Relaxed point defects in La8Si5ON14 (P-1)

Each is one defect in a periodic cell, named by the atoms that it adds and removes. Nearby atoms may have rearranged, and its site needn't be the most stable one. Unless it was free, the lattice is the bulk crystal's, which may come from another functional.

La in place of one N atom (La33N55O4Si20, charge +5, atomic moments summing to 0.5 μB), loosely relaxed in r2SCAN:
112
Lattice="-11.497 0.0023 -0.0002 -5.5757 11.394 0.0148 -0.0016 -5.0963 -12.4745" pbc="T T T"
N -11.387 -4.969 -12.343
N -5.531 -4.963 -12.328
N -11.512 -1.509 -11.973
Si -12.87 2.497 -11.969
Si -7.113 2.659 -12.027
N -5.75 -1.406 -11.9
N -8.684 -1.248 -11.867
N -12.594 4.177 -11.94
La -15.237 4.504 -11.901
N -2.962 -1.128 -11.831
La -9.183 4.953 -11.354
N -6.911 4.202 -11.29
La -9.917 1.135 -11.186
La -4.365 1.126 -11.236
Si -12.202 5.684 -11.202
Si -6.375 5.786 -11.046
N -13.607 6.629 -10.946
N -7.154 1.447 -10.811
N -7.765 6.811 -10.803
La -10.082 -3.373 -10.554
N -12.525 1.54 -10.634
La -4.347 -3.142 -10.521
La -12.874 -0.793 -10.005
La -7.234 -0.791 -9.926
N -3.928 3.218 -9.651
N -11.236 5.542 -9.749
N -5.28 5.798 -9.717
N -9.674 3.16 -9.516
O -10.081 -0.142 -9.173
O -4.515 -0.071 -9.106
La -7.342 3.032 -8.88
La -13.145 3.109 -8.843
Si -4.461 4.628 -8.768
Si -10.318 4.543 -8.686
N -5.742 -2.488 -8.581
N -11.515 -2.444 -8.597
N -2.984 -2.321 -8.362
La -12.875 6.98 -8.399
La -7.081 7.007 -8.355
N -8.718 -2.428 -8.349
Si -10.155 -1.502 -8.173
Si -4.453 -1.434 -8.128
N -14.679 5.385 -7.775
N -9.037 5.393 -7.772
N -7.263 0.915 -7.388
N -12.973 0.957 -7.439
La -10.388 1.468 -7.332
N -5.359 4.038 -7.349
La -4.644 1.482 -7.211
N -11.153 3.998 -7.25
N -10.334 -0.944 -6.562
La -7.343 -1.421 -6.481
La -1.527 -1.382 -6.548
N -4.638 -0.979 -6.482
Si -9.606 4.403 -6.419
Si -3.85 4.456 -6.449
La -9.92 7.606 -6.293
N -2.774 3.11 -6.21
N -8.571 3.047 -6.131
La -15.682 7.577 -6.055
N -6.675 7.144 -5.996
Si -13.222 1.747 -5.942
Si -7.501 1.696 -5.887
N -12.316 7.28 -5.889
La -6.679 4.739 -5.184
La -12.492 4.759 -5.151
N -11.675 2.098 -5.072
N -5.946 2.159 -5.113
N -4.165 5.28 -4.985
N -9.875 5.222 -4.947
N -2.39 0.873 -4.567
N -8.04 0.78 -4.417
Si -6.991 7.734 -4.415
N -8.465 8.615 -4.361
La -10.368 -0.67 -4.259
Si -12.681 7.757 -4.253
N -14.096 8.774 -4.293
La -4.177 -0.742 -4.17
N -5.672 8.696 -3.902
Si -12.618 1.698 -3.623
Si -6.723 1.728 -3.607
La -9.66 2.984 -3.465
La -3.958 3.178 -3.448
O -7.179 6.39 -3.38
N -11.403 8.611 -3.415
O -12.89 6.353 -3.347
La -9.69 6.604 -3.068
N -13.086 3.184 -2.873
N -7.249 3.161 -2.818
N -11.821 0.636 -2.551
N -5.814 0.656 -2.608
La -13.177 10.246 -2.567
La -4.134 7.122 -2.465
La -6.917 9.592 -1.889
N -10.087 4.781 -1.693
N -4.412 4.851 -1.682
N -15.273 10.506 -1.731
N -9.076 10.757 -1.529
Si -10.585 0.511 -1.334
Si -4.673 0.597 -1.285
La -12.859 5.091 -1.246
La -7.005 5.177 -1.188
La -10.655 8.932 -1.206
N -9.753 1.99 -1.119
N -4.028 2.129 -1.049
N -5.813 7.548 -0.671
La -1.651 1.885 -0.484
La -7.338 1.964 -0.418
Si -10.054 3.598 -0.43
Si -4.314 3.705 -0.413
N -14.236 7.302 -0.438
N -8.685 7.841 -0.416

La in place of one N atom (La33N55O4Si20, charge -1, atomic moments summing to 0.6 μB), loosely relaxed in r2SCAN:
112
Lattice="-11.497 0.0023 -0.0002 -5.5757 11.394 0.0148 -0.0016 -5.0963 -12.4745" pbc="T T T"
N -11.298 6.296 -12.412
N -11.522 -1.34 -11.988
Si -6.913 2.636 -11.961
Si -12.79 2.66 -12.005
N -5.784 -1.489 -11.948
N -2.974 -1.231 -11.906
N -8.695 -1.126 -11.907
La -15.448 4.363 -11.933
La -9.507 4.575 -11.693
N -13.057 4.257 -11.395
La -4.245 1.049 -11.33
N -7.114 4.213 -11.288
La -10.04 1.164 -11.235
Si -12.318 5.758 -11.119
Si -6.529 5.785 -11.108
N -7.844 6.857 -10.871
N -13.514 6.953 -10.831
N -12.766 1.505 -10.731
N -6.787 1.474 -10.705
La -10.065 -3.339 -10.531
La -4.374 -3.331 -10.539
La -12.952 -0.782 -9.991
La -7.201 -0.775 -9.983
N -11.158 5.642 -9.802
N -5.352 5.788 -9.811
N -9.75 3.135 -9.586
N -4.022 3.208 -9.612
O -4.287 -0.093 -9.201
O -10.108 -0.075 -9.118
La -13.17 3.152 -8.976
La -7.387 3.104 -8.898
Si -4.523 4.659 -8.801
N -11.491 -2.413 -8.656
Si -10.284 4.579 -8.744
N -5.732 -2.383 -8.636
N -8.711 -2.366 -8.361
N -2.948 -2.378 -8.392
La -12.832 7.046 -8.377
La -7.103 7.033 -8.367
Si -4.368 -1.444 -8.193
Si -10.154 -1.462 -8.147
N -8.981 5.369 -7.886
N -14.741 5.439 -7.845
N -12.976 0.949 -7.467
N -7.141 0.931 -7.479
La -4.627 1.511 -7.379
N -11.176 4.044 -7.353
N -5.401 4.113 -7.352
La -10.408 1.518 -7.291
N -4.539 -0.878 -6.585
La -7.12 -1.397 -6.454
La -1.495 -1.378 -6.469
N -10.367 -0.974 -6.506
Si -3.849 4.489 -6.491
Si -9.571 4.528 -6.37
N -8.511 3.061 -6.289
N -2.81 3.109 -6.298
La -15.568 7.602 -6.051
La -9.802 7.619 -6.082
Si -7.444 1.724 -5.992
Si -13.253 1.757 -5.99
N -12.615 7.316 -6.034
N -6.648 7.304 -6.003
La -12.44 4.715 -5.304
La -6.686 4.72 -5.202
N -11.71 2.121 -5.143
N -5.891 2.108 -5.127
N -4.106 5.285 -5.001
N -8.056 0.805 -4.617
N -2.392 0.916 -4.578
Si -12.684 7.766 -4.38
Si -6.948 7.782 -4.373
N -8.315 8.82 -4.269
La -4.279 -0.632 -4.221
La -9.987 -0.817 -4.139
N -14.181 8.561 -4.066
N -11.451 8.905 -4.014
La -9.832 5.842 -3.854
N -5.611 8.683 -3.771
Si -6.772 1.621 -3.666
Si -12.581 1.677 -3.669
La -9.691 2.748 -3.507
La -3.936 3.167 -3.486
O -12.523 6.372 -3.442
O -7.137 6.378 -3.431
N -7.295 3.056 -2.857
N -13.068 3.119 -2.841
N -11.655 0.614 -2.663
N -5.951 0.532 -2.622
La -4.151 7.053 -2.487
La -9.796 8.052 -2.119
La -12.816 9.674 -1.956
La -6.845 9.714 -1.927
N -10.06 4.742 -1.777
N -4.421 4.778 -1.703
N -9.33 -0.665 -1.643
N -9.209 10.572 -1.622
Si -4.774 0.439 -1.333
Si -10.521 0.512 -1.317
La -12.674 5.227 -1.313
La -7.225 5.195 -1.247
N -4.089 1.986 -1.088
N -9.85 2.02 -0.956
N -14.106 7.461 -0.615
N -5.56 7.755 -0.558
La -7.365 1.91 -0.498
La -1.655 1.959 -0.494
Si -4.359 3.599 -0.454
Si -10.066 3.661 -0.44
N -8.352 7.484 -0.387
N -11.317 7.774 -0.4
N -5.613 11.361 -0.015

La in place of one N atom (La33N55O4Si20, charge -3, atomic moments summing to 0.5 μB), loosely relaxed in r2SCAN:
112
Lattice="-11.497 0.0023 -0.0002 -5.5757 11.394 0.0148 -0.0016 -5.0963 -12.4745" pbc="T T T"
N -11.277 6.314 -12.406
N -11.523 -1.385 -11.976
Si -12.795 2.625 -11.993
Si -6.934 2.636 -11.967
N -5.791 -1.467 -11.936
N -8.702 -1.17 -11.873
N -2.98 -1.217 -11.905
La -15.429 4.382 -11.942
La -9.568 4.511 -11.757
N -13.016 4.244 -11.416
La -4.238 1.065 -11.325
N -7.158 4.222 -11.311
La -10.019 1.14 -11.248
Si -12.307 5.757 -11.127
Si -6.549 5.784 -11.112
N -7.84 6.881 -10.862
N -13.527 6.927 -10.841
N -12.827 1.5 -10.694
N -6.82 1.49 -10.693
La -10.074 -3.348 -10.528
La -4.37 -3.336 -10.55
La -12.952 -0.794 -10.003
La -7.189 -0.776 -9.972
N -11.148 5.645 -9.809
N -5.383 5.769 -9.806
N -9.757 3.123 -9.584
N -4.026 3.21 -9.622
O -4.32 -0.088 -9.197
O -10.121 -0.078 -9.111
La -13.17 3.155 -8.969
La -7.397 3.114 -8.902
Si -4.536 4.651 -8.804
Si -10.28 4.574 -8.75
N -11.486 -2.424 -8.65
N -5.723 -2.392 -8.621
N -8.711 -2.368 -8.369
N -2.932 -2.356 -8.439
La -12.832 7.037 -8.379
La -7.12 7.033 -8.358
Si -4.357 -1.448 -8.195
Si -10.152 -1.467 -8.143
N -8.971 5.345 -7.886
N -14.755 5.444 -7.865
N -7.119 0.919 -7.479
N -12.982 0.958 -7.461
La -4.611 1.505 -7.369
N -11.192 4.052 -7.367
La -10.416 1.521 -7.294
N -5.394 4.099 -7.348
N -4.483 -0.883 -6.583
La -1.513 -1.375 -6.468
N -10.369 -0.973 -6.506
Si -3.838 4.501 -6.496
La -7.072 -1.411 -6.437
Si -9.55 4.519 -6.356
N -8.506 3.034 -6.297
N -2.794 3.126 -6.305
Si -7.433 1.705 -5.993
Si -13.248 1.769 -5.984
N -12.68 7.285 -6.045
N -6.67 7.328 -6.015
La -15.569 7.605 -6.042
La -9.821 7.635 -5.982
La -12.399 4.729 -5.286
La -6.688 4.702 -5.193
N -11.7 2.107 -5.138
N -5.875 2.085 -5.128
N -4.103 5.287 -5.003
N -8.043 0.799 -4.611
N -2.402 0.941 -4.58
Si -12.706 7.773 -4.401
Si -6.939 7.789 -4.377
La -4.275 -0.616 -4.193
N -8.303 8.834 -4.236
La -9.998 -0.8 -4.129
N -14.203 8.558 -4.073
N -11.503 8.98 -4.147
La -9.798 5.84 -3.836
N -5.593 8.684 -3.803
Si -6.756 1.607 -3.663
Si -12.578 1.674 -3.664
La -9.659 2.789 -3.54
La -3.936 3.183 -3.477
O -12.545 6.408 -3.427
O -7.079 6.378 -3.446
N -7.256 3.045 -2.857
N -13.071 3.117 -2.839
N -11.676 0.605 -2.65
N -5.929 0.531 -2.613
La -4.157 7.055 -2.485
La -9.871 8.089 -2.163
La -12.799 9.656 -1.968
La -6.885 9.7 -1.919
N -10.046 4.745 -1.727
N -4.431 4.795 -1.704
N -9.329 -0.662 -1.64
N -9.059 10.724 -1.598
Si -10.527 0.511 -1.322
Si -4.75 0.46 -1.328
La -12.634 5.228 -1.316
La -7.285 5.214 -1.284
N -4.116 2.027 -1.083
N -9.838 2.013 -0.977
N -14.116 7.458 -0.604
La -7.355 1.908 -0.508
La -1.688 1.927 -0.519
N -5.554 7.754 -0.53
Si -10.064 3.633 -0.426
Si -4.371 3.629 -0.447
N -8.359 7.461 -0.406
N -11.32 7.642 -0.365
N -5.604 11.372 0.002

Si in place of one O atom (La32N56O3Si21, charge +2), loosely relaxed in r2SCAN:
112
Lattice="-11.497 0.0023 -0.0002 -5.5757 11.394 0.0148 -0.0016 -5.0963 -12.4745" pbc="T T T"
N -11.502 -5.02 -12.419
N -11.824 -1.383 -12.155
Si -12.826 2.749 -12.081
Si -7.011 2.66 -12.1
N -5.976 -1.337 -12.013
La -15.516 4.327 -12.032
La -9.518 4.611 -11.937
N -3.142 -1.158 -11.847
La -10.057 1.472 -11.488
N -7.113 4.224 -11.413
N -13.101 4.322 -11.391
La -4.324 1.136 -11.275
N -9.242 -1.206 -11.212
Si -12.29 5.793 -11.134
Si -6.572 5.784 -11.11
N -7.044 1.456 -10.864
N -7.763 -4.302 -10.781
N -12.818 1.567 -10.844
N -7.903 6.835 -10.835
La -9.999 -3.671 -10.601
La -4.41 -3.345 -10.512
La -13.148 -0.69 -10.016
Si -10.307 -0.744 -9.856
N -11.079 5.677 -9.868
La -7.141 -0.731 -9.84
N -5.442 5.703 -9.768
N -4.099 3.13 -9.629
N -9.711 3.186 -9.648
O -4.381 -0.122 -9.139
N -11.186 -2.134 -8.993
La -7.372 3.12 -9.009
La -13.181 3.166 -9.025
Si -10.231 4.618 -8.814
Si -4.547 4.59 -8.797
N -5.687 -2.452 -8.507
La -7.11 7.065 -8.369
N -2.881 -2.344 -8.317
La -12.727 6.927 -8.256
Si -4.345 -1.468 -8.1
Si -9.916 -1.601 -7.866
N -14.707 5.352 -7.905
N -8.955 5.428 -7.838
N -8.633 -2.673 -7.702
N -7.142 0.907 -7.509
N -12.911 0.997 -7.486
N -11.116 4.085 -7.374
La -10.405 1.469 -7.343
La -4.61 1.502 -7.287
N -5.382 4.074 -7.332
N -4.472 -0.915 -6.479
Si -9.581 4.444 -6.495
Si -3.821 4.463 -6.504
La -1.483 -1.27 -6.366
N -10.497 -0.91 -6.439
La -7.035 -1.407 -6.272
N -8.522 3.074 -6.345
N -2.775 3.113 -6.228
Si -7.468 1.734 -6.039
Si -13.182 1.796 -5.993
N -6.719 7.274 -6.009
La -9.808 7.571 -5.999
N -12.342 7.11 -5.876
La -15.521 7.547 -5.893
N -5.939 2.183 -5.164
La -6.701 4.743 -5.249
N -11.648 2.228 -5.135
La -12.395 4.733 -5.124
N -9.796 5.226 -4.98
N -4.103 5.251 -5.01
N -8.06 0.809 -4.658
N -2.239 0.811 -4.63
Si -6.907 7.754 -4.36
Si -12.619 7.707 -4.287
La -9.967 -0.724 -4.05
La -4.194 -0.729 -4.086
N -14.09 8.594 -4.136
N -8.376 8.614 -4.116
N -11.333 8.783 -3.907
N -5.603 8.759 -3.872
Si -6.806 1.648 -3.72
Si -12.517 1.704 -3.675
La -3.963 3.155 -3.496
La -9.654 3.175 -3.366
O -6.871 6.362 -3.404
O -12.562 6.373 -3.265
N -13.11 3.143 -2.891
N -7.328 3.097 -2.9
N -5.923 0.592 -2.689
N -11.586 0.73 -2.612
La -9.928 7.135 -2.497
La -4.162 7.094 -2.511
La -6.977 9.665 -1.984
La -12.725 9.705 -1.933
N -4.41 4.826 -1.72
N -9.288 -0.569 -1.579
N -3.466 -0.505 -1.636
N -9.806 4.851 -1.452
Si -4.79 0.544 -1.368
Si -10.497 0.6 -1.265
La -7.077 5.286 -1.302
La -13.01 5.208 -1.168
N -4.244 2.097 -1.017
N -9.778 2.098 -0.824
N -8.374 7.659 -0.69
N -14.183 7.562 -0.644
N -5.592 7.672 -0.599
N -11.375 7.9 -0.574
La -7.325 1.914 -0.544
La -1.772 1.892 -0.521
Si -4.476 3.691 -0.427
Si -10.216 3.682 -0.246
N -11.36 11.344 -0.058

Si in place of one O atom (La32N56O3Si21, charge +4), loosely relaxed in r2SCAN:
112
Lattice="-11.497 0.0023 -0.0002 -5.5757 11.394 0.0148 -0.0016 -5.0963 -12.4745" pbc="T T T"
N -0.024 -5.067 -12.425
Si -7.032 2.629 -12.106
La -15.565 4.254 -12.069
N -5.868 -1.32 -11.966
Si -12.807 2.752 -12.029
N -3.011 -1.163 -11.858
La -9.521 4.596 -11.944
N -11.485 -1.066 -11.77
La -9.992 1.455 -11.423
N -7.137 4.192 -11.432
N -13.135 4.35 -11.406
N -9.006 -1.445 -11.334
La -4.388 1.121 -11.253
Si -12.254 5.781 -11.132
Si -6.606 5.753 -11.125
N -7.08 1.428 -10.869
N -7.925 6.821 -10.867
N -7.617 -4.249 -10.759
N -12.765 1.594 -10.757
La -9.862 -3.964 -10.562
La -4.436 -3.363 -10.522
Si -10.431 -1.133 -10.342
La -1.767 -0.573 -9.868
N -11.067 5.64 -9.858
La -7.13 -0.779 -9.838
N -5.508 5.642 -9.77
N -9.71 3.146 -9.597
N -4.131 3.1 -9.618
N -11.155 -2.29 -9.211
O -4.352 -0.127 -9.124
La -7.368 3.101 -9.008
La -13.201 3.227 -8.989
Si -10.224 4.599 -8.793
Si -4.585 4.56 -8.802
N -5.646 -2.476 -8.488
La -7.121 7.058 -8.373
N -2.84 -2.292 -8.256
La -12.694 6.96 -8.248
Si -4.337 -1.463 -8.068
N -8.62 -2.466 -7.983
Si -10.046 -1.59 -8.042
N -14.747 5.406 -7.971
N -8.958 5.429 -7.826
N -7.18 0.929 -7.485
N -12.978 1.026 -7.479
La -10.444 1.54 -7.308
La -4.615 1.528 -7.256
N -11.126 4.1 -7.35
N -5.379 4.081 -7.314
N -10.586 -0.923 -6.606
N -4.52 -0.899 -6.459
Si -9.592 4.476 -6.47
Si -3.82 4.528 -6.519
La -7.06 -1.355 -6.293
La -1.555 -1.249 -6.277
N -8.552 3.099 -6.27
N -14.256 3.195 -6.234
Si -13.217 1.838 -5.986
Si -7.483 1.76 -6.009
N -6.721 7.274 -6.023
La -9.828 7.59 -5.979
N -12.427 7.153 -5.875
La -15.522 7.604 -5.927
La -6.683 4.763 -5.253
N -11.665 2.209 -5.124
N -5.943 2.192 -5.147
La -12.407 4.769 -5.088
N -9.842 5.27 -4.966
N -4.089 5.333 -5.029
N -8.076 0.836 -4.625
N -2.322 0.888 -4.622
Si -6.904 7.754 -4.376
Si -12.661 7.741 -4.274
N -14.12 8.647 -4.15
La -9.987 -0.721 -4.08
La -4.228 -0.721 -4.066
N -8.372 8.622 -4.114
N -11.353 8.778 -3.88
N -5.595 8.776 -3.935
Si -12.545 1.698 -3.66
Si -6.797 1.663 -3.694
La -3.939 3.178 -3.49
La -9.635 3.162 -3.413
O -6.843 6.377 -3.402
O -12.651 6.407 -3.236
N -7.305 3.11 -2.864
N -13.072 3.14 -2.827
N -5.917 0.601 -2.666
N -11.664 0.641 -2.631
La -9.937 7.131 -2.493
La -4.141 7.085 -2.538
La -6.979 9.644 -2.002
La -12.733 9.727 -1.902
N -4.337 4.836 -1.703
N -9.337 -0.615 -1.606
N -3.437 -0.486 -1.62
N -9.771 4.835 -1.484
Si -4.771 0.556 -1.357
Si -10.55 0.549 -1.298
La -7.049 5.272 -1.326
La -12.973 5.253 -1.102
N -4.2 2.103 -1.008
N -9.896 2.075 -0.901
N -8.402 7.609 -0.678
N -14.163 7.487 -0.591
N -5.607 7.624 -0.605
La -1.78 1.848 -0.517
La -7.311 1.959 -0.5
N -11.352 7.871 -0.51
Si -4.393 3.7 -0.413
Si -10.067 3.661 -0.296
N -11.339 11.347 -0.056

Si in place of one O atom (La32N56O3Si21, charge +6), loosely relaxed in r2SCAN:
112
Lattice="-11.497 0.0023 -0.0002 -5.5757 11.394 0.0148 -0.0016 -5.0963 -12.4745" pbc="T T T"
N -11.406 -5.023 -12.386
N -11.704 -1.6 -12.199
Si -6.832 2.741 -12.166
N -6.024 -1.399 -11.963
Si -12.461 2.474 -11.999
La -15.223 4.377 -11.915
La -9.428 4.625 -11.928
N -3.175 -1.171 -11.708
La -9.513 1.581 -11.521
La -4.437 1.161 -11.356
N -7.041 4.232 -11.371
N -9.442 -0.869 -11.289
N -12.793 3.982 -11.175
Si -12.224 5.611 -11.095
Si -6.48 5.79 -11.084
N -11.954 0.953 -10.997
N -6.953 1.494 -10.954
Si -11.161 -0.644 -10.878
N -13.535 6.706 -10.855
N -7.861 6.81 -10.83
La -10.003 -3.561 -10.607
La -4.391 -3.369 -10.497
La -7.155 -0.72 -9.915
N -11.06 5.734 -9.794
N -5.397 5.782 -9.697
La -2.197 -0.419 -9.617
N -9.611 3.224 -9.569
N -4.025 3.166 -9.578
N -11.396 -1.36 -9.312
O -4.568 -0.104 -9.066
La -7.312 3.179 -8.993
La -13.205 3.328 -8.785
Si -10.198 4.645 -8.777
Si -4.52 4.628 -8.751
N -5.856 -2.435 -8.535
La -7.21 7.042 -8.352
N -8.957 -2.583 -8.316
La -12.823 6.972 -8.328
N -3.03 -2.297 -8.237
Si -10.245 -1.559 -8.091
Si -4.548 -1.472 -8.031
N -14.666 5.318 -7.813
N -8.952 5.455 -7.767
N -7.32 0.95 -7.513
N -13.073 1.052 -7.481
La -10.446 1.595 -7.265
N -11.126 4.109 -7.349
N -5.39 4.103 -7.304
La -4.681 1.539 -7.22
N -10.528 -0.94 -6.573
N -4.729 -0.916 -6.43
Si -9.622 4.505 -6.43
Si -3.856 4.479 -6.421
La -7.192 -1.346 -6.319
La -1.531 -1.279 -6.224
N -8.603 3.117 -6.187
N -2.836 3.121 -6.111
N -6.647 7.311 -6.056
Si -7.531 1.763 -6.008
La -9.932 7.605 -5.986
Si -13.254 1.794 -5.938
N -12.516 7.184 -5.926
La -15.527 7.576 -5.914
La -6.7 4.767 -5.26
N -5.965 2.169 -5.175
N -11.681 2.216 -5.142
La -12.456 4.759 -5.069
N -4.146 5.305 -4.953
N -9.909 5.302 -4.948
N -8.081 0.818 -4.631
N -2.225 0.755 -4.594
Si -6.877 7.752 -4.394
Si -12.675 7.725 -4.297
N -8.322 8.676 -4.212
La -4.216 -0.75 -4.059
N -14.097 8.671 -4.128
La -9.93 -0.739 -4.01
N -11.315 8.694 -3.89
N -5.542 8.717 -3.904
Si -6.784 1.621 -3.709
Si -12.507 1.685 -3.645
La -9.606 3.126 -3.465
La -3.993 3.148 -3.435
O -6.92 6.367 -3.445
O -12.756 6.395 -3.258
N -13.137 3.107 -2.864
N -7.241 3.081 -2.873
N -5.907 0.556 -2.66
N -11.529 0.744 -2.587
La -9.83 7.097 -2.554
La -4.046 7.099 -2.493
La -6.883 9.679 -2.016
La -12.607 9.595 -1.899
N -9.218 -0.621 -1.588
N -3.402 -0.488 -1.61
N -9.765 4.806 -1.624
N -4.404 4.829 -1.618
La -7.01 5.2 -1.41
Si -4.761 0.502 -1.336
Si -10.419 0.569 -1.248
La -12.995 5.108 -1.16
N -4.275 2.064 -0.925
N -9.641 2.067 -0.843
N -8.156 7.714 -0.809
La -7.27 1.766 -0.584
N -5.375 7.796 -0.588
N -11.148 7.863 -0.6
La -1.805 1.768 -0.528
Si -10.094 3.666 -0.421
Si -4.484 3.662 -0.34
N -13.978 7.258 -0.317
N -11.336 11.226 -0.037

Si in place of one O atom (La32N56O3Si21, charge -2), loosely relaxed in r2SCAN:
112
Lattice="-11.497 0.0023 -0.0002 -5.5757 11.394 0.0148 -0.0016 -5.0963 -12.4745" pbc="T T T"
N -5.747 -5.057 -12.472
N -8.627 -1.177 -12.084
Si -12.752 2.722 -12.108
Si -6.912 2.671 -12.113
N -11.528 -1.483 -11.982
La -15.394 4.443 -11.953
N -5.755 -1.493 -11.944
N -2.933 -1.181 -11.895
La -9.6 4.508 -11.916
La -9.977 1.222 -11.688
N -7.159 4.226 -11.411
N -12.955 4.287 -11.381
La -4.193 1.135 -11.295
Si -12.307 5.837 -11.112
Si -6.524 5.769 -11.117
N -12.802 1.501 -10.901
N -6.804 1.455 -10.903
N -7.964 -4.394 -10.822
N -7.812 6.874 -10.832
La -4.352 -3.333 -10.495
La -10.076 -3.204 -10.436
La -7.125 -0.779 -10.046
La -12.857 -0.747 -9.975
N -5.347 5.715 -9.822
N -11.148 5.801 -9.798
N -9.705 3.371 -9.722
N -3.962 3.157 -9.606
Si -9.898 -0.041 -9.357
O -4.37 -0.109 -9.156
La -7.505 2.955 -9.049
La -13.073 3.084 -9.036
Si -4.518 4.598 -8.797
Si -10.268 4.701 -8.806
N -5.755 -2.419 -8.511
N -2.96 -2.393 -8.363
La -7.079 6.974 -8.363
N -11.489 -2.586 -8.345
La -12.864 6.987 -8.296
Si -4.38 -1.458 -8.133
Si -10.159 -1.575 -7.862
N -8.755 -2.61 -7.81
N -14.735 5.376 -7.818
N -9.045 5.498 -7.792
N -13.023 0.991 -7.413
N -7.052 0.964 -7.403
N -11.146 4.075 -7.372
N -5.414 4.071 -7.362
La -4.625 1.514 -7.324
La -10.43 1.455 -7.08
N -4.507 -0.92 -6.504
Si -9.62 4.48 -6.492
Si -3.894 4.471 -6.469
La -7.15 -1.363 -6.415
La -1.504 -1.395 -6.441
N -10.543 -0.954 -6.288
N -8.529 3.134 -6.271
N -2.841 3.138 -6.142
La -9.869 7.597 -6.083
Si -7.438 1.796 -5.976
La -15.694 7.576 -5.994
Si -13.283 1.79 -5.931
N -12.358 7.132 -5.92
N -6.81 7.167 -5.93
La -12.452 4.769 -5.169
La -6.737 4.771 -5.181
N -11.742 2.235 -5.077
N -5.929 2.225 -5.095
N -9.891 5.26 -4.99
N -4.207 5.269 -4.985
N -8.101 0.888 -4.616
N -2.371 0.886 -4.541
Si -12.671 7.724 -4.337
Si -6.983 7.72 -4.313
N -14.126 8.617 -4.197
N -8.415 8.652 -4.165
La -4.242 -0.732 -4.107
La -9.963 -0.798 -4.033
N -11.365 8.743 -3.886
N -5.64 8.661 -3.815
Si -6.816 1.69 -3.665
Si -12.576 1.679 -3.624
La -3.949 3.145 -3.48
La -9.702 3.165 -3.483
O -7.082 6.349 -3.335
O -12.729 6.373 -3.327
N -7.341 3.142 -2.868
N -13.074 3.135 -2.81
N -11.685 0.578 -2.652
N -5.937 0.616 -2.654
La -9.867 7.117 -2.585
La -4.111 7.099 -2.498
La -12.685 9.674 -1.944
La -6.974 9.666 -1.945
N -3.548 -0.611 -1.654
N -4.381 4.829 -1.666
N -10.21 4.875 -1.694
N -9.258 -0.59 -1.588
Si -10.526 0.537 -1.336
Si -4.773 0.545 -1.343
N -9.879 2.085 -1.157
La -12.838 5.179 -1.202
La -7.016 5.166 -1.215
N -4.082 2.069 -1.091
N -8.304 7.546 -0.67
N -14.115 7.589 -0.663
N -5.49 7.809 -0.601
N -11.328 7.877 -0.627
La -7.469 1.883 -0.531
La -1.671 1.895 -0.487
Si -10.097 3.645 -0.476
Si -4.322 3.64 -0.417
N -11.501 0.021 -0.006

Si in place of one O atom (La32N56O3Si21, charge +3, atomic moments summing to 0.5 μB), loosely relaxed in r2SCAN:
112
Lattice="-11.497 0.0023 -0.0002 -5.5757 11.394 0.0148 -0.0016 -5.0963 -12.4745" pbc="T T T"
N -0.011 -5.054 -12.421
Si -7.023 2.631 -12.102
La -15.55 4.264 -12.059
N -5.901 -1.33 -11.981
Si -12.804 2.752 -12.042
N -11.605 -1.316 -11.855
N -3.055 -1.128 -11.862
La -9.528 4.585 -11.95
La -10.009 1.468 -11.391
N -7.135 4.202 -11.44
N -13.122 4.345 -11.406
N -9.094 -1.323 -11.323
La -4.386 1.12 -11.269
Si -12.265 5.789 -11.13
Si -6.596 5.759 -11.123
N -7.915 6.826 -10.856
N -7.661 -4.26 -10.768
N -7.052 1.447 -10.845
N -12.748 1.59 -10.779
La -9.912 -3.87 -10.582
La -4.441 -3.363 -10.524
Si -10.546 -1.059 -10.32
La -1.774 -0.582 -9.875
N -11.07 5.652 -9.859
La -7.172 -0.768 -9.831
N -5.484 5.652 -9.775
N -4.109 3.107 -9.617
N -9.703 3.164 -9.605
N -11.159 -2.26 -9.15
O -4.336 -0.119 -9.118
La -7.359 3.118 -8.999
La -13.19 3.221 -8.994
Si -10.223 4.611 -8.795
Si -4.566 4.569 -8.802
N -5.658 -2.46 -8.511
La -7.111 7.07 -8.381
N -2.853 -2.307 -8.252
La -12.707 6.96 -8.247
Si -4.342 -1.464 -8.072
Si -9.972 -1.527 -8.044
N -14.727 5.388 -7.954
N -8.621 -2.543 -7.885
N -8.955 5.434 -7.826
N -7.151 0.931 -7.486
N -12.966 1.022 -7.478
N -11.119 4.095 -7.355
La -10.431 1.501 -7.318
La -4.608 1.523 -7.259
N -5.374 4.084 -7.319
N -10.557 -0.946 -6.556
N -4.513 -0.906 -6.459
Si -9.585 4.467 -6.477
Si -3.814 4.519 -6.512
La -7.057 -1.367 -6.286
La -1.526 -1.256 -6.286
N -8.539 3.092 -6.293
N -14.254 3.181 -6.222
Si -13.205 1.83 -5.982
Si -7.47 1.757 -6.013
N -6.726 7.285 -6.02
La -15.533 7.628 -5.966
La -9.817 7.583 -5.975
N -12.379 7.139 -5.871
La -6.678 4.765 -5.257
N -11.659 2.211 -5.121
N -5.935 2.2 -5.145
La -12.396 4.764 -5.097
N -9.824 5.254 -4.969
N -4.093 5.324 -5.027
N -8.064 0.835 -4.629
N -2.303 0.871 -4.618
Si -6.904 7.756 -4.368
Si -12.652 7.735 -4.281
N -14.113 8.639 -4.172
La -9.986 -0.72 -4.088
La -4.222 -0.724 -4.066
N -8.371 8.625 -4.112
N -11.353 8.782 -3.872
N -5.597 8.771 -3.908
Si -12.538 1.7 -3.655
Si -6.795 1.671 -3.697
La -3.935 3.176 -3.49
La -9.645 3.159 -3.416
O -6.853 6.373 -3.405
O -12.653 6.403 -3.242
N -7.311 3.119 -2.873
N -13.074 3.142 -2.832
N -5.918 0.615 -2.66
N -11.642 0.66 -2.624
La -9.942 7.128 -2.473
La -4.134 7.086 -2.544
La -6.975 9.655 -1.993
La -12.731 9.723 -1.912
N -4.385 4.829 -1.721
N -9.336 -0.639 -1.606
N -3.458 -0.514 -1.629
N -9.876 4.816 -1.506
Si -4.766 0.554 -1.354
Si -10.528 0.546 -1.295
La -7.053 5.273 -1.327
La -12.946 5.242 -1.108
N -4.186 2.098 -0.996
N -9.82 2.051 -0.895
N -8.386 7.595 -0.681
N -14.16 7.496 -0.601
N -5.601 7.632 -0.605
La -7.306 1.946 -0.518
La -1.748 1.895 -0.475
N -11.353 7.885 -0.529
Si -4.418 3.701 -0.421
Si -10.121 3.634 -0.3
N -11.338 11.355 -0.049
